Relaxed point defects in BaHgS2 (Pmc21)

Each is one defect in a periodic cell, named by the atoms that it adds and removes. Nearby atoms may have rearranged, and its site needn't be the most stable one. Unless it was free, the lattice is the bulk crystal's, which may come from another functional.

One S vacancy (Ba16Hg16S31, charge +2), relaxed in r2SCAN:
63
Lattice="-8.5492 0 7.3983 8.5492 0 7.3983 0 14.6595 0" pbc="T T T"
S 0.088 0.259 0.359
Hg -0.019 5.194 0.559
Hg -0.815 1.848 1.808
Ba -2.128 13.088 2.094
Ba 2.133 13.178 2.126
S 0.043 6.758 2.296
S 0.011 10.722 2.306
S -2.342 3.251 2.868
S 0.019 14.523 4.038
S 4.251 14.525 4.036
S -4.27 14.411 4.057
Hg -4.269 9.515 4.328
Hg 0.002 9.552 4.336
Hg 4.266 9.55 4.337
Ba -2.132 5.89 4.519
Ba 2.143 5.938 4.585
Ba -2.14 1.45 5.688
Ba 6.417 1.447 5.684
Ba -6.416 1.499 5.661
Hg -4.263 12.566 5.727
Hg -0.003 12.653 5.688
Hg 4.284 12.654 5.687
Ba 2.132 1.37 5.924
S 0.05 3.909 5.944
S 4.223 3.9 5.95
S -4.259 3.935 6
S -4.276 7.864 6
S 0.002 7.887 5.998
S 4.267 7.886 5.998
S -2.108 11.504 6.441
S 2.141 11.547 6.422
S 6.387 11.506 6.443
S -6.409 11.558 6.529
S -0.089 0.19 7.793
S 4.364 0.192 7.795
S -4.366 0.254 7.753
Hg 0.05 5.133 7.961
Hg 4.227 5.133 7.961
Hg -4.259 5.195 7.958
Ba -2.152 8.841 8.199
Ba 6.405 8.84 8.198
Ba -6.408 8.858 8.191
Ba 2.143 8.861 8.192
Hg -3.46 1.839 9.205
Hg 0.165 1.956 9.459
Hg 4.097 1.96 9.457
Ba -2.141 13.089 9.487
Ba 2.134 13.155 9.456
S -0.007 6.781 9.644
S 4.283 6.78 9.644
S -4.317 6.758 9.696
S -4.287 10.73 9.711
S 0.005 10.712 9.715
S 4.27 10.722 9.718
S 2.13 3.247 10.197
S -1.941 3.256 10.267
S -0.006 14.411 11.454
Hg -0.009 9.511 11.727
Ba -2.157 5.892 11.919
Ba 2.147 5.88 11.884
Hg -0.005 12.566 13.126
S -0.022 3.943 13.392
S -0.003 7.859 13.399

One S vacancy (Ba16Hg16S31, charge -2), loosely relaxed in r2SCAN:
63
Lattice="-8.5492 0 7.3983 8.5492 0 7.3983 0 14.6595 0" pbc="T T T"
S 0.02 0.217 0.351
Hg -0.232 4.771 0.831
Ba -2.112 13.227 2.024
Ba 2.138 13.227 2
S 0.003 6.76 2.233
S 0.012 10.716 2.272
Hg 0.619 2.361 2.361
S -2.154 3.258 2.498
S -4.256 14.469 4.006
S 0.024 14.46 4.041
S 4.253 14.456 4.047
Hg 0.008 9.499 4.283
Hg 4.26 9.498 4.282
Hg -4.274 9.59 4.343
Ba -2.153 5.773 4.425
Ba 2.136 5.791 4.432
Ba -6.413 1.485 5.717
Ba -2.153 1.464 5.744
Hg -0.022 12.627 5.739
Ba 2.138 1.39 5.823
Ba 6.422 1.463 5.756
Hg 4.303 12.631 5.754
S 0.027 7.833 5.949
S 4.247 7.832 5.949
S -4.261 7.856 5.95
S -4.248 3.926 5.972
S 0.034 3.905 5.956
S 4.238 3.905 5.954
Hg -4.305 12.866 6.024
S -6.409 11.416 6.28
S -2.154 11.459 6.389
S 2.139 11.488 6.443
S 6.436 11.467 6.403
S -0.003 0.174 7.741
S 4.27 0.181 7.749
S -4.291 0.218 7.753
Hg -0.02 5.007 8.076
Hg 4.296 5.014 8.067
Ba -6.417 8.797 8.13
Hg -4.031 4.778 8.225
Ba -2.139 8.816 8.158
Ba 2.136 8.84 8.181
Ba 6.407 8.818 8.159
Hg -0.017 2.036 9.448
Ba -2.164 13.224 9.424
Hg 4.268 2.041 9.477
Ba 2.136 13.175 9.472
S -4.277 6.76 9.634
S 0.02 6.809 9.644
S 4.257 6.804 9.643
S -4.287 10.715 9.668
S -0.022 10.734 9.682
S 4.293 10.735 9.684
Hg -4.89 2.354 9.781
S -2.135 3.274 9.879
S 2.12 3.207 10.089
S -0.025 14.471 11.405
Hg -0.002 9.586 11.737
Ba -2.122 5.775 11.824
Ba 2.139 5.806 11.911
S -0.02 7.854 13.345
S -0.034 3.925 13.367
Hg 0.04 12.863 13.412

One S vacancy (Ba16Hg16S31, charge -1, atomic moments summing to 0.6 μB), relaxed in r2SCAN:
63
Lattice="-8.5492 0 7.3983 8.5492 0 7.3983 0 14.6595 0" pbc="T T T"
S 0.029 0.231 0.375
Hg -0.216 4.879 0.731
Ba -2.105 13.237 2.047
Ba 2.135 13.19 2.007
Hg 0.692 2.178 2.221
S 0.014 6.751 2.228
S 0.007 10.715 2.28
S -1.858 3.149 2.554
S -4.246 14.483 4.028
S 0.036 14.47 4.054
S 4.235 14.471 4.055
Hg 0.006 9.512 4.294
Hg 4.264 9.51 4.292
Hg -4.265 9.558 4.328
Ba -2.13 5.751 4.411
Ba 2.14 5.836 4.451
Ba -6.416 1.451 5.718
Ba -2.131 1.441 5.775
Ba 6.407 1.439 5.777
Hg -0.008 12.674 5.788
Hg 4.286 12.675 5.789
Ba 2.134 1.376 5.879
S 0.055 3.897 5.936
S 4.219 3.892 5.939
S -4.25 7.838 5.943
Hg -4.295 12.813 5.93
S -4.239 3.894 5.962
S 0.022 7.84 5.955
S 4.25 7.839 5.955
S -6.412 11.458 6.354
S -2.146 11.51 6.438
S 6.422 11.514 6.443
S 2.138 11.528 6.488
S -4.305 0.23 7.772
S -0.02 0.222 7.804
S 4.29 0.224 7.803
Hg 0.069 5.055 8.003
Hg 4.212 5.058 8.001
Hg -4.055 4.887 8.128
Ba -6.413 8.809 8.118
Ba -2.142 8.842 8.158
Ba 6.404 8.842 8.157
Ba 2.139 8.87 8.196
Ba -2.17 13.235 9.446
Hg -0.142 2.138 9.5
Hg 4.406 2.136 9.507
Ba 2.135 13.211 9.49
Hg -4.972 2.172 9.626
S -4.286 6.754 9.631
S 0.014 6.771 9.634
S 4.266 6.769 9.636
S -4.285 10.72 9.681
S -0.019 10.747 9.698
S 4.292 10.751 9.702
S -2.429 3.149 9.948
S 2.131 3.174 10.062
S -0.032 14.482 11.425
Hg -0.012 9.556 11.723
Ba -2.146 5.749 11.809
Ba 2.142 5.783 11.896
S -0.03 7.836 13.338
Hg 0.022 12.81 13.322
S -0.038 3.896 13.356

One Ba vacancy (Ba15Hg16S32, charge -2), relaxed in r2SCAN:
63
Lattice="-8.5492 0 7.3983 8.5492 0 7.3983 0 14.6595 0" pbc="T T T"
S 0.012 0.217 0.369
Hg -0.067 5.16 0.525
Hg 0.138 2.072 2.046
Ba -2.134 13.219 2.056
Ba 2.141 13.195 2.066
S -0.065 6.826 2.164
S 0.018 10.751 2.317
S -2.092 3.074 2.779
S 2.14 3.277 2.812
S -4.299 14.411 4.054
S 0.02 14.447 4.062
S 4.26 14.446 4.063
Hg -4.302 9.505 4.267
Hg -0.041 9.504 4.308
Hg 4.317 9.499 4.309
Ba -1.943 5.775 4.447
Ba -6.411 1.467 5.739
Ba 2.139 1.616 5.736
Ba -2.145 1.426 5.756
Ba 6.424 1.427 5.756
Hg -4.304 12.627 5.781
Hg 0.024 12.64 5.761
Hg 4.26 12.641 5.764
S -4.267 3.909 5.932
S -4.286 7.866 5.944
S -0.095 7.913 6.011
S 4.37 7.909 6.012
S -0.121 3.839 6.121
S 4.398 3.839 6.122
S -6.407 11.469 6.52
S 2.142 11.489 6.475
S -2.139 11.568 6.502
S 6.423 11.568 6.505
S -4.282 0.216 7.766
S 0.023 0.206 7.751
S 4.256 0.207 7.752
Hg -4.201 5.16 7.923
Hg -0.046 5.162 8.029
Hg 4.33 5.163 8.029
Ba 2.138 8.758 8.085
Ba -2.155 8.87 8.17
Ba 6.429 8.868 8.171
Ba -6.412 8.763 8.25
Hg -4.407 2.071 9.442
Hg -0.024 2.051 9.43
Hg 4.3 2.053 9.43
Ba 2.14 13.193 9.419
Ba -2.135 13.219 9.453
S -4.202 6.826 9.564
S -0.008 6.821 9.695
S 4.292 6.822 9.697
S 0.022 10.741 9.673
S 4.258 10.743 9.673
S -4.286 10.75 9.718
S -2.181 3.072 10.18
S 2.138 3.115 10.173
S 0.028 14.41 11.452
Hg 0.028 9.502 11.665
Ba -2.321 5.775 11.845
Ba 2.141 5.808 11.857
Hg 0.038 12.626 13.18
S -0.006 3.908 13.33
S 0.011 7.864 13.343

One Hg vacancy (Ba16Hg15S32, charge -2), loosely relaxed in r2SCAN:
63
Lattice="-8.5492 0 7.3983 8.5492 0 7.3983 0 14.6595 0" pbc="T T T"
S 0.002 0.252 0.361
Hg -0.004 3.039 1.194
Ba -2.116 13.256 2.004
Ba 2.119 13.256 2.004
S 0.002 10.813 2.284
S 0.004 7.031 2.355
S -2.066 3.143 2.729
S 2.058 3.144 2.73
S -4.269 14.439 4.033
S 4.271 14.436 4.034
Hg 0 9.31 4.133
S 0.001 14.392 4.051
Hg -4.289 9.524 4.335
Hg 4.29 9.523 4.334
Ba -2.083 5.85 4.38
Ba 2.091 5.85 4.381
Ba -6.442 1.472 5.716
Ba -2.103 1.454 5.687
Ba 2.105 1.455 5.687
Ba 6.442 1.472 5.716
Hg 0.005 12.557 5.69
Hg -4.268 12.642 5.759
Hg 4.276 12.638 5.756
S -4.225 3.922 6
S 0 3.942 5.984
S 4.226 3.923 6
S -4.278 7.843 5.984
S 4.278 7.842 5.983
S 0 7.884 6.051
S -6.413 11.498 6.425
S 6.421 11.497 6.427
S -2.15 11.515 6.521
S 2.158 11.513 6.523
S -4.247 0.257 7.727
S 0.002 0.251 7.734
S 4.249 0.257 7.727
Hg -4.209 5.123 8.025
Hg 0.003 5.143 8.003
Hg 4.216 5.123 8.026
Ba -6.448 8.828 8.213
Ba -2.14 8.842 8.201
Ba 2.14 8.841 8.203
Ba 6.446 8.827 8.215
Hg -4.342 2.102 9.406
Hg 4.331 2.101 9.408
Ba -2.137 13.212 9.422
Ba 2.14 13.212 9.422
Hg -0.005 2.015 9.494
S -4.198 6.785 9.698
S 0.004 6.76 9.719
S 4.205 6.785 9.699
S -4.279 10.741 9.725
S 0.002 10.747 9.692
S 4.285 10.741 9.725
S -2.163 3.169 10.151
S 2.154 3.17 10.151
S 0.001 14.437 11.393
Hg 0.001 9.574 11.728
Ba -2.089 5.747 12.007
Ba 2.098 5.749 12.007
S -0.001 7.885 13.365
Hg 0.003 12.851 13.39
S 0.001 3.862 13.562

One interstitial S atom (Ba16Hg16S33, charge -2), loosely relaxed in r2SCAN:
65
Lattice="-8.5492 0 7.3983 8.5492 0 7.3983 0 14.6595 0" pbc="T T T"
S -0.035 0.169 0.417
Hg 0.025 5.104 0.507
S 1.872 3.532 1.653
Hg -0.215 2.144 1.932
Ba 2.12 13.172 2.097
S -0.081 6.849 2.199
Ba -2.138 13.231 2.177
S -0.029 10.763 2.307
S -2.218 3.145 2.936
S 4.282 3.156 4.05
S 4.272 14.22 4.146
S 0.041 14.528 4.091
Ba 2.245 5.575 4.25
S -4.276 14.498 4.175
Hg 4.269 9.405 4.293
Hg -0.005 9.513 4.293
Hg -4.278 9.623 4.358
Ba -2.084 5.886 4.523
Ba 2.237 1.421 5.824
Ba 6.311 1.417 5.825
S 0.159 3.931 5.774
S -4.277 4.002 5.836
Hg 4.275 12.42 5.817
Hg -4.273 12.613 5.766
Hg 0.016 12.712 5.77
Ba -6.454 1.605 5.896
Ba -2.097 1.608 5.894
S 4.272 7.725 5.931
S 0.043 7.861 5.951
S -4.276 7.972 6.042
S -6.438 11.535 6.493
S -2.107 11.537 6.494
S 4.269 3.956 6.636
S 2.078 11.487 6.558
S 6.474 11.483 6.552
S -4.274 0.182 7.783
S 0.032 0.17 7.815
S 4.274 0.13 7.85
Hg -0.022 5.107 7.9
Hg -4.269 5.088 7.953
Ba -6.458 8.842 8.179
Ba -2.095 8.843 8.182
Ba 2.158 8.815 8.155
Ba 6.391 8.817 8.156
Hg 4.271 5.3 8.498
S -1.871 3.538 9.043
Hg 0.216 2.145 9.327
Hg 4.272 2.034 9.42
Hg -4.273 1.88 9.462
Ba -2.122 13.17 9.498
S 0.087 6.849 9.594
S -4.272 6.871 9.55
Ba 2.135 13.229 9.575
S -4.278 10.7 9.728
S 0.027 10.762 9.71
S 4.277 10.805 9.715
S 4.277 7.135 9.959
S 2.213 3.143 10.341
S -0.044 14.527 11.491
Ba -2.238 5.579 11.648
Hg -0.003 9.512 11.694
Ba 2.088 5.89 11.922
S -0.16 3.93 13.179
Hg -0.014 12.709 13.167
S -0.052 7.856 13.347

One interstitial S atom (Ba16Hg16S33, charge -1, atomic moments summing to 0.7 μB), relaxed in r2SCAN:
65
Lattice="-8.5492 0 7.3983 8.5492 0 7.3983 0 14.6595 0" pbc="T T T"
S -0.023 0.156 0.397
Hg 0.026 5.095 0.525
S 1.934 3.462 1.828
Hg -0.203 2.088 1.952
Ba 2.129 13.188 2.085
S -0.056 6.821 2.19
Ba -2.138 13.21 2.15
S -0.019 10.756 2.294
S -2.216 3.155 2.886
S 4.274 14.325 4.086
S 0.012 14.514 4.067
S -4.277 14.504 4.153
S 4.294 3.376 4.292
Ba 2.167 5.674 4.273
Hg 4.268 9.402 4.302
Hg -0.001 9.517 4.285
Hg -4.278 9.62 4.334
Ba -2.107 5.875 4.507
Hg 0.006 12.687 5.747
Ba 2.185 1.366 5.802
Ba 6.359 1.373 5.812
S 0.116 3.912 5.837
Hg 4.28 12.504 5.757
Hg -4.271 12.668 5.804
Ba -6.433 1.566 5.88
Ba -2.122 1.565 5.877
S -4.277 3.994 5.866
S 4.272 7.708 5.94
S 0.031 7.855 5.938
S -4.277 7.958 6.006
S -6.424 11.544 6.48
S -2.119 11.547 6.484
S 2.104 11.495 6.478
S 6.454 11.49 6.474
S 4.245 3.664 6.755
S 4.272 0.087 7.828
S 0.021 0.158 7.794
S -4.275 0.252 7.844
Hg -4.272 5.146 7.937
Hg -0.014 5.098 7.912
Ba 2.152 8.845 8.136
Ba 6.397 8.845 8.139
Ba -6.438 8.859 8.163
Ba -2.117 8.86 8.163
Hg 4.272 5.265 8.437
S -1.937 3.471 9.211
Hg 0.199 2.089 9.346
Hg 4.268 1.97 9.438
Hg -4.271 2.1 9.473
Ba -2.13 13.188 9.485
Ba 2.135 13.209 9.549
S 0.069 6.819 9.58
S -4.272 6.876 9.572
S -4.277 10.711 9.747
S 0.017 10.755 9.693
S 4.276 10.802 9.696
S 4.28 7.106 9.878
S 2.206 3.155 10.291
S -0.019 14.517 11.467
Ba -2.151 5.688 11.663
Hg -0.008 9.519 11.686
Ba 2.114 5.878 11.907
Hg 0.001 12.688 13.145
S -0.121 3.915 13.243
S -0.038 7.851 13.334

One interstitial Ba atom (Ba17Hg16S32, charge +2), loosely relaxed in r2SCAN:
65
Lattice="-8.5492 0 7.3983 8.5492 0 7.3983 0 14.6595 0" pbc="T T T"
S 0.014 0.174 0.348
Hg 0.017 5.123 0.555
Hg 0.017 2.046 2.03
Ba 2.148 13.153 2.036
Ba -2.134 13.193 2.055
S 0.026 6.738 2.258
S -0.017 10.684 2.252
S -2.148 3.065 2.716
S 2.15 3.11 2.729
S -4.295 14.41 4.022
S 0.031 14.41 4.022
S 4.277 14.396 4.023
Hg -4.215 9.428 4.229
Hg -0.054 9.424 4.221
Ba -2.129 5.7 4.433
Ba 2.188 5.79 4.454
Hg 3.143 10.1 4.599
Ba -6.407 1.433 5.736
Ba 2.14 1.436 5.738
Ba 6.417 1.447 5.73
Ba -2.132 1.464 5.739
Hg -4.091 12.639 5.671
Hg -0.19 12.642 5.67
S 4.21 7.974 5.826
S -4.278 7.782 5.899
S 0.014 7.783 5.895
Hg 4.413 12.795 5.869
S -4.284 3.886 6
S 0.025 3.888 5.993
S 4.272 3.868 5.977
S -6.37 11.481 6.389
S 2.101 11.486 6.392
S -2.136 11.408 6.551
S 6.413 11.46 6.618
S -4.28 0.13 7.706
S 0.014 0.133 7.708
S 4.272 0.177 7.745
Hg -4.199 5.108 8.001
Hg -0.047 5.107 7.996
Hg 4.28 5.126 7.95
Ba -2.133 8.672 7.955
Ba 6.411 8.699 8.245
Ba -6.404 8.751 8.164
Ba 2.149 8.75 8.166
Hg -4.32 1.977 9.367
Hg 0.012 1.98 9.371
Hg 4.231 2.048 9.428
Ba -2.133 13.214 9.384
Ba 2.137 13.155 9.433
S 4.27 6.736 9.658
S -4.19 6.788 9.659
S -0.058 6.786 9.654
S 4.301 10.688 9.657
S -4.347 10.622 9.801
S 0.078 10.619 9.799
S -2.151 3.034 10.08
S 2.102 3.108 10.131
S 0.008 14.394 11.421
Ba -2.139 9.449 11.657
Ba -2.122 5.566 11.819
Ba 2.118 5.787 11.852
Hg 1.133 10.096 11.996
S 0.069 7.969 13.22
Hg -0.144 12.795 13.265
S 0.021 3.867 13.377

One interstitial Ba atom (Ba17Hg16S32, charge +1, atomic moments summing to 0.6 μB), relaxed in r2SCAN:
65
Lattice="-8.5492 0 7.3983 8.5492 0 7.3983 0 14.6595 0" pbc="T T T"
S 0.027 0.183 0.362
Hg 0.009 5.118 0.558
Hg 0.03 2.04 2.063
Ba 2.17 13.129 2.06
Ba -2.142 13.213 2.074
S -0.079 10.708 2.225
S 0.021 6.732 2.261
S -2.146 3.058 2.738
S 2.163 3.137 2.73
S -4.318 14.417 4.024
S 0.034 14.413 4.036
S 4.309 14.41 4.015
Hg -4.224 9.436 4.239
Hg -0.061 9.399 4.191
Ba -2.136 5.71 4.445
Hg 2.868 9.651 4.371
Ba 2.192 5.825 4.468
Ba -6.414 1.435 5.731
Ba 6.416 1.431 5.733
Ba -2.132 1.455 5.731
Ba 2.152 1.45 5.72
Hg -4.057 12.633 5.667
Hg 0.019 12.607 5.703
Hg 4.303 12.724 5.799
S -4.296 7.799 5.919
S -0.053 7.766 5.91
S 4.334 7.83 5.918
S -4.287 3.889 6.003
S 0.025 3.888 5.984
S 4.28 3.864 5.976
S -6.362 11.502 6.365
S 2.189 11.461 6.43
S -2.061 11.452 6.488
S 6.401 11.548 6.662
S -4.291 0.146 7.701
S 0.025 0.174 7.708
S 4.267 0.184 7.735
Hg 4.287 5.148 7.937
Hg -4.197 5.116 8.003
Hg -0.039 5.117 7.984
Ba -2.147 8.744 7.986
Ba 2.152 8.743 8.14
Ba -6.395 8.807 8.214
Ba 6.412 8.713 8.26
Ba -2.129 13.206 9.347
Hg -4.304 1.982 9.379
Hg 0.023 2 9.395
Hg 4.23 2.04 9.409
Ba 2.127 13.144 9.418
S -0.048 6.786 9.648
S 4.263 6.73 9.679
S -4.194 6.794 9.659
S -4.238 10.686 9.678
S 4.288 10.689 9.662
S 0.063 10.602 9.809
S -2.146 3.055 10.097
S 2.118 3.119 10.161
S 0.002 14.397 11.413
Ba -2.257 9.585 11.727
Ba -2.121 5.62 11.841
Ba 2.107 5.803 11.864
Hg 1.095 10.047 12.014
S 0.042 7.987 13.222
Hg -0.111 12.797 13.273
S 0.014 3.87 13.375

One interstitial Hg atom (Ba16Hg17S32, charge +2), loosely relaxed in r2SCAN:
65
Lattice="-8.5492 0 7.3983 8.5492 0 7.3983 0 14.6595 0" pbc="T T T"
S 0.108 0.173 0.336
Hg -0.045 5.224 0.509
Hg -0.206 2.084 1.8
Ba 2.154 13.042 2.032
S 1.993 3.537 2.124
Ba -2.057 13.165 2.07
S -0.022 6.833 2.228
S 0.011 10.717 2.286
S -2.136 3.259 2.699
Hg 3.114 1.702 2.979
S -4.293 14.396 4.045
S 0.176 14.566 3.999
S 4.167 14.547 4.091
Hg 4.261 9.429 4.223
Hg -4.275 9.504 4.228
Hg 0.014 9.495 4.285
Ba 2.114 5.789 4.442
Ba -2.124 5.87 4.461
Ba -2.104 1.492 5.478
Hg -0.127 12.781 5.632
Ba -6.374 1.566 5.75
Hg -4.115 12.588 5.713
Ba 6.441 1.451 5.788
S -4.21 3.941 5.941
S 4.242 3.852 5.939
S 0.02 7.838 5.942
S 4.245 7.85 5.95
S -4.274 7.879 5.919
S 0.02 3.895 5.989
Ba 2.096 1.398 6.15
Hg 4.317 12.08 6.173
S 6.633 11.572 6.355
S -6.275 11.496 6.496
S -2.03 11.505 6.514
S 2.013 11.566 6.453
S -4.198 0.286 7.741
S 4.345 0.055 7.77
S -0.193 0.214 7.837
Hg 4.256 5.111 7.94
Hg -4.303 5.128 7.965
Hg -0.01 5.133 7.994
Ba -6.418 8.782 8.148
Ba -2.126 8.774 8.143
Ba 6.417 8.848 8.129
Ba 2.125 8.821 8.156
Hg -2.938 1.925 8.864
Hg 0.527 1.931 9.424
Hg 4.454 1.892 9.387
Ba 2.116 13.125 9.482
S -4.266 6.783 9.643
S 0.009 6.814 9.648
S 4.287 6.787 9.597
S -4.273 10.677 9.648
S 4.297 10.748 9.637
Ba -2.151 13.045 9.558
S 0.001 10.709 9.674
S 2.432 3.196 10.163
S -1.62 3.293 10.196
S -0.04 14.499 11.419
Hg -0.026 9.51 11.682
Ba 2.151 5.858 11.845
Ba -2.154 5.88 11.89
Hg 0.371 12.733 13.032
S -0.041 3.952 13.326
S -0.007 7.862 13.347

S in place of one Ba atom (Ba15Hg16S33, charge +2), loosely relaxed in r2SCAN:
64
Lattice="-8.5492 0 7.3983 8.5492 0 7.3983 0 14.6595 0" pbc="T T T"
S 0.041 0.238 0.338
Hg -0.011 5.179 0.59
Hg -0.721 1.94 1.773
Ba -2.135 13.107 2.05
S 0.048 6.742 2.326
S 0.006 10.754 2.329
S -2.346 3.243 2.842
S 2.14 2.474 3.143
S -4.184 14.487 4.036
S 3.802 14.527 4.176
S 0.444 14.552 4.153
Hg -4.271 9.549 4.306
Hg 0.037 9.536 4.338
Hg 4.234 9.53 4.328
S 2.143 1.091 4.582
Ba 2.139 5.629 4.62
Ba -2.115 5.894 4.56
Hg -4.317 12.636 5.642
Ba -6.414 1.519 5.667
Ba 6.331 1.543 5.745
Ba -2.072 1.556 5.744
S -4.28 3.926 6.022
S -4.271 7.925 6.011
S 0.034 7.88 5.996
S 4.239 7.883 5.993
Hg 0.04 12.687 6.04
S 4.335 3.947 6.101
S -0.064 3.95 6.1
Hg 4.249 12.583 6.105
S -6.399 11.489 6.428
S -2.128 11.58 6.396
S 6.46 11.587 6.401
S 2.119 11.46 6.466
S -4.32 0.233 7.734
S 4.445 0.135 7.785
S -0.188 0.15 7.791
Hg -4.258 5.173 7.994
Hg -0.074 5.222 8.05
Hg 4.35 5.22 8.052
Ba -6.414 8.8 8.246
Ba 2.137 8.822 8.238
Ba -2.122 8.862 8.2
Ba 6.392 8.868 8.2
Hg -3.556 1.928 9.176
Hg 0.256 2.039 9.243
Hg 4.02 2.023 9.246
Ba -6.412 13.085 9.239
Ba -2.144 13.103 9.445
Ba 2.135 13.268 9.4
S -4.317 6.74 9.725
S -0.026 6.862 9.738
S 4.304 6.862 9.736
S -4.28 10.752 9.722
S 0.018 10.779 9.717
S 4.255 10.783 9.705
S -1.939 3.235 10.248
S 2.139 3.24 10.225
S -0.1 14.498 11.425
Hg -0.011 9.544 11.716
Ba 2.141 5.899 11.923
Ba -2.156 5.889 11.959
Hg 0.106 12.656 13.022
S 0 3.922 13.42
S -0.008 7.917 13.417

S in place of one Ba atom (Ba15Hg16S33, charge +4), loosely relaxed in r2SCAN:
64
Lattice="-8.5492 0 7.3983 8.5492 0 7.3983 0 14.6595 0" pbc="T T T"
S -0.089 0.172 0.281
Hg -0.043 5.18 0.596
Hg -0.706 1.89 1.765
Ba -2.137 13.016 2.034
S 0.029 6.759 2.313
S 0.008 10.786 2.325
S -2.328 3.185 2.861
S 2.107 2.358 2.996
S -4.075 14.541 3.976
S 0.451 14.468 4.206
S 3.85 14.526 4.157
Hg -4.235 9.49 4.319
Hg 0.036 9.494 4.283
Hg 4.214 9.499 4.306
S 2.111 1.082 4.515
Ba 2.138 5.66 4.565
Ba -2.136 5.908 4.56
Hg -4.308 12.68 5.587
Ba -6.415 1.542 5.684
Ba -1.99 1.57 5.721
Ba 6.266 1.586 5.731
Hg 4.196 12.614 5.903
S 4.313 3.949 6.045
S -4.273 7.906 6.04
S 0.024 7.887 5.974
S 4.237 7.873 5.977
Hg 0.099 12.433 6.036
S -4.239 3.882 6.052
S -0.045 3.948 6.057
S -6.416 11.563 6.306
S -2.148 11.699 6.496
S 6.376 11.689 6.457
S 2.2 11.514 6.722
S -4.197 0.188 7.693
S 1.154 0.51 7.706
S 3.247 0.51 7.746
Hg -4.236 5.18 7.987
Hg -0.04 5.23 8.005
Hg 4.311 5.23 7.994
Ba 2.143 8.731 8.235
Ba -6.413 8.83 8.229
Ba -2.142 8.821 8.198
Ba 6.376 8.822 8.192
Hg -3.511 1.9 9.146
Ba -6.418 13.11 9.179
Hg 0.233 2.136 9.375
Hg 4.091 2.183 9.42
Ba -2.18 13.005 9.473
S -4.312 6.749 9.713
S -0.03 6.832 9.724
S 4.3 6.82 9.722
S -0.033 10.719 9.707
S 4.299 10.714 9.721
S -4.31 10.78 9.738
Ba 2.144 13.008 9.807
S -1.881 3.176 10.245
S 2.142 3.296 10.415
S -0.201 14.533 11.372
Hg -0.051 9.496 11.707
Ba -2.155 5.904 11.953
Ba 2.141 5.911 11.963
Hg 0.001 12.659 12.989
S -0.019 7.914 13.431
S -0.036 3.89 13.452

S in place of one Ba atom (Ba15Hg16S33, charge -2), loosely relaxed in r2SCAN:
64
Lattice="-8.5492 0 7.3983 8.5492 0 7.3983 0 14.6595 0" pbc="T T T"
S 0.084 0.138 0.303
Hg 0.03 5.214 0.469
Hg -0.424 1.958 1.82
S 1.908 3.34 2.067
S -0.035 6.917 2.076
Ba -2.099 13.185 2.078
Ba 2.179 13.223 2.084
S 0.059 10.763 2.36
S -2.29 3.084 2.834
S 1.295 3.911 3.977
S 0.062 14.507 4.044
S -4.265 14.431 4.055
S 4.26 14.541 4.059
Hg -4.248 9.531 4.296
Hg 0.03 9.496 4.341
Hg 4.335 9.521 4.342
Ba -1.604 5.679 4.449
Ba -2.121 1.432 5.745
Ba 6.463 1.431 5.737
Ba -6.378 1.518 5.714
Hg 0.012 12.662 5.713
Hg 4.229 12.692 5.718
Hg -4.326 12.651 5.787
Ba 2.152 1.611 5.857
S -4.189 3.948 5.917
S -4.221 7.915 5.988
S -0.013 7.935 6.07
S 4.368 7.936 6.051
S 4.482 3.82 6.24
S -0.142 3.793 6.495
S -6.413 11.513 6.545
S 2.136 11.524 6.454
S -2.139 11.612 6.504
S 6.384 11.59 6.471
S 0.022 0.183 7.773
S 4.347 0.182 7.773
S -4.283 0.277 7.774
Hg -4.153 5.213 7.904
Hg 4.413 5.204 8.099
Ba 2.182 8.793 8.146
Ba -2.109 8.9 8.19
Ba 6.456 8.905 8.179
Hg -0.068 5.244 8.292
Ba -6.356 8.799 8.271
Hg 4.094 2.039 9.383
Hg -0.099 2.058 9.389
Hg -4.328 2.199 9.388
Ba 2.17 13.192 9.427
Ba -2.132 13.241 9.463
S -4.147 6.843 9.581
S 0.041 10.798 9.678
S 4.293 10.767 9.696
S 4.388 6.855 9.767
S -4.249 10.78 9.753
S 0.024 6.978 9.856
S 2.046 3.168 10.198
S -2.201 3.118 10.287
S 0.057 14.42 11.442
Hg 0.06 9.568 11.683
Ba -2.309 5.831 11.936
Ba 2.228 5.87 11.91
Hg 0.014 12.593 13.128
S 0.019 3.94 13.274
S 0.057 7.957 13.386

S in place of one Ba atom (Ba15Hg16S33, charge -4), relaxed in r2SCAN:
64
Lattice="-8.5492 0 7.3983 8.5492 0 7.3983 0 14.6595 0" pbc="T T T"
S -0.024 0.25 0.462
Hg -0.085 5.122 0.485
Ba -2.197 13.132 2.042
Hg 0.136 2.004 2.338
S -0.04 6.782 2.257
S 0.05 10.719 2.356
Ba 2.136 13.419 2.376
S -2.072 3.204 2.713
S 2.134 1.77 3.828
Ba 2.141 4.886 3.956
S -0.333 14.134 4.15
S 4.615 14.137 4.15
S -4.306 14.469 4.153
Hg -0.021 9.516 4.366
Hg 4.296 9.518 4.369
Hg -4.309 9.59 4.412
Ba -2.064 5.881 4.507
Ba -2.014 1.457 5.801
Ba 6.296 1.464 5.802
S -4.05 3.959 5.765
Ba -6.411 1.612 5.91
Hg 0.013 12.561 5.948
Hg 4.229 12.569 5.943
Hg -4.31 12.747 5.936
S -4.3 7.876 6.027
S -0.052 3.979 6.059
S 4.33 3.982 6.057
S -0.034 7.896 6.058
S 4.315 7.893 6.059
S -2.23 11.408 6.558
S 6.482 11.409 6.553
S -6.417 11.47 6.558
S 2.129 11.443 6.673
S -0.033 0.179 7.834
S 4.311 0.183 7.836
S -4.246 0.25 7.862
Hg -4.182 5.125 7.88
Hg -0.034 5.225 8.017
Hg 4.319 5.23 8.014
Ba 2.139 8.774 8.223
Ba -6.411 8.804 8.288
Ba -2.158 8.818 8.261
Ba 6.441 8.821 8.267
S -6.407 3.794 8.436
Ba -2.064 13.13 9.436
Hg -0.032 2.028 9.479
Hg 4.296 2.038 9.476
Ba 2.135 13.316 9.484
Hg -4.416 2.005 9.737
S -4.222 6.784 9.652
S 0.033 6.826 9.75
S 4.253 6.826 9.751
S -4.318 10.721 9.756
S 0.055 10.719 9.756
S 4.228 10.723 9.752
S -2.207 3.2 10.119
S 2.132 3.128 10.224
S 0.037 14.467 11.555
Hg 0.045 9.583 11.812
Ba -2.197 5.879 11.904
Ba 2.142 5.733 11.976
S -0.218 3.959 13.165
Hg 0.01 12.735 13.329
S 0.026 7.872 13.428
